Relaxed surfaces of IrSb (P63/mmc)

Miller indices refer to the conventional cell with roughly a = 4.1 Å, c = 5.6 Å. A slab's termination, or an adsorbate's site, needn't be the most stable one. Unless it was free, the lattice is the bulk crystal's, which may come from another functional.

A (10-10) slab (6 Ir and 6 Sb atoms), relaxed in r2SCAN:
12
Lattice="4.0287 0 0 0 5.5609 0 0 0 23.624" pbc="T T F"
Sb 0 4.171 7.25
Ir 2.014 2.794 8.472
Ir 2.014 5.547 8.472
Sb 0 1.39 9.447
Sb 2.014 4.171 10.675
Ir 0 0 11.812
Ir 0 2.78 11.812
Sb 2.014 1.39 12.949
Sb 0 4.171 14.177
Ir 2.014 0.014 15.152
Ir 2.014 2.767 15.152
Sb 0 1.39 16.373

A (10-10) slab with H added as an adsorbate (1 H, 12 Ir and 12 Sb atoms), relaxed in r2SCAN with the first 16 atoms held:
25
Lattice="4.0287 5.5609 0 -4.0287 5.5609 0 0 0 23.624" pbc="T T F"
Sb 0 4.171 6
Sb 0 9.732 6
Ir -2.014 2.794 7.222
Ir 2.014 2.794 7.222
Ir -2.014 5.547 7.222
Ir 2.014 5.547 7.222
Sb 0 1.39 8.197
Sb 0 6.951 8.197
Sb -2.014 4.171 9.425
Sb 2.014 4.171 9.425
Ir 0 0 10.562
Ir 0 2.78 10.562
Ir 0 5.561 10.562
Ir 0 8.341 10.562
Sb -2.014 6.951 11.699
Sb 2.014 6.951 11.699
Sb 0.009 4.17 12.911
Sb -0.01 9.732 12.913
Ir 2.013 5.597 13.905
Ir -2.016 8.306 13.905
Ir -2.013 5.563 14.004
Ir 2.013 8.339 14.006
H -2.005 4.169 15.09
Sb 0 1.39 15.16
Sb -0.001 6.952 15.161

A (10-10) slab with S added as an adsorbate (12 Ir, 1 S and 12 Sb atoms), relaxed in r2SCAN with the first 16 atoms held:
25
Lattice="4.0287 5.5609 0 -4.0287 5.5609 0 0 0 23.624" pbc="T T F"
Sb 0 4.171 6
Sb 0 9.732 6
Ir -2.014 2.794 7.222
Ir 2.014 2.794 7.222
Ir -2.014 5.547 7.222
Ir 2.014 5.547 7.222
Sb 0 1.39 8.197
Sb 0 6.951 8.197
Sb -2.014 4.171 9.425
Sb 2.014 4.171 9.425
Ir 0 0 10.562
Ir 0 2.78 10.562
Ir 0 5.561 10.562
Ir 0 8.341 10.562
Sb -2.014 6.951 11.699
Sb 2.014 6.951 11.699
Sb 0.04 4.169 12.905
Sb -0.036 9.731 12.902
Ir -2.017 2.787 14.014
Ir -2.011 5.548 14.008
Ir 2.02 5.603 13.95
Ir -2.01 8.295 13.953
Sb 0.003 1.395 15.216
Sb 0.001 6.942 15.218
S -2.058 4.169 15.84

A (10-10) slab (12 Ir and 12 Sb atoms), relaxed in HSE06+D4 with the first 16 atoms held:
24
Lattice="4.0287 5.5609 0 -4.0287 5.5609 0 0 0 23.624" pbc="T T F"
Sb 0 4.171 6
Sb 0 9.732 6
Ir -2.014 2.794 7.222
Ir 2.014 2.794 7.222
Ir -2.014 5.547 7.222
Ir 2.014 5.547 7.222
Sb 0 1.39 8.197
Sb 0 6.951 8.197
Sb -2.014 4.171 9.425
Sb 2.014 4.171 9.425
Ir 0 0 10.562
Ir 0 2.78 10.562
Ir 0 5.561 10.562
Ir 0 8.341 10.562
Sb -2.014 6.951 11.699
Sb 2.014 6.951 11.699
Sb 0 4.171 12.878
Sb 0 9.732 12.878
Ir -2.014 5.568 13.848
Ir 2.014 5.568 13.848
Ir -2.014 8.334 13.848
Ir 2.014 8.334 13.848
Sb 0 1.39 15
Sb 0 6.951 15

A (10-10) slab with H added as an adsorbate (1 H, 12 Ir and 12 Sb atoms), relaxed in HSE06+D4 with the first 16 atoms held:
25
Lattice="4.0287 5.5609 0 -4.0287 5.5609 0 0 0 23.624" pbc="T T F"
Sb 0 4.171 6
Sb 0 9.732 6
Ir -2.014 2.794 7.222
Ir 2.014 2.794 7.222
Ir -2.014 5.547 7.222
Ir 2.014 5.547 7.222
Sb 0 1.39 8.197
Sb 0 6.951 8.197
Sb -2.014 4.171 9.425
Sb 2.014 4.171 9.425
Ir 0 0 10.562
Ir 0 2.78 10.562
Ir 0 5.561 10.562
Ir 0 8.341 10.562
Sb -2.014 6.951 11.699
Sb 2.014 6.951 11.699
Sb 0.015 4.171 12.866
Sb -0.015 9.732 12.866
Ir -2.014 2.788 13.939
Ir -2.014 5.553 13.938
Ir 2.014 5.588 13.854
Ir -2.015 8.315 13.854
Sb 0 1.39 15.036
H -2.011 4.17 15.033
Sb 0 6.952 15.037

A (10-10) slab with S added as an adsorbate (12 Ir, 1 S and 12 Sb atoms), relaxed in HSE06+D4 with the first 16 atoms held:
25
Lattice="4.0287 5.5609 0 -4.0287 5.5609 0 0 0 23.624" pbc="T T F"
Sb 0 4.171 6
Sb 0 9.732 6
Ir -2.014 2.794 7.222
Ir 2.014 2.794 7.222
Ir -2.014 5.547 7.222
Ir 2.014 5.547 7.222
Sb 0 1.39 8.197
Sb 0 6.951 8.197
Sb -2.014 4.171 9.425
Sb 2.014 4.171 9.425
Ir 0 0 10.562
Ir 0 2.78 10.562
Ir 0 5.561 10.562
Ir 0 8.341 10.562
Sb -2.014 6.951 11.699
Sb 2.014 6.951 11.699
Sb 0.047 4.168 12.855
Sb -0.046 9.731 12.851
Ir -2.017 2.808 13.914
Ir -2.012 5.529 13.908
Ir 2.017 5.591 13.902
Ir -2.012 8.308 13.903
Sb 0.001 1.39 15.114
Sb 0.001 6.947 15.116
S -2.044 4.171 15.751
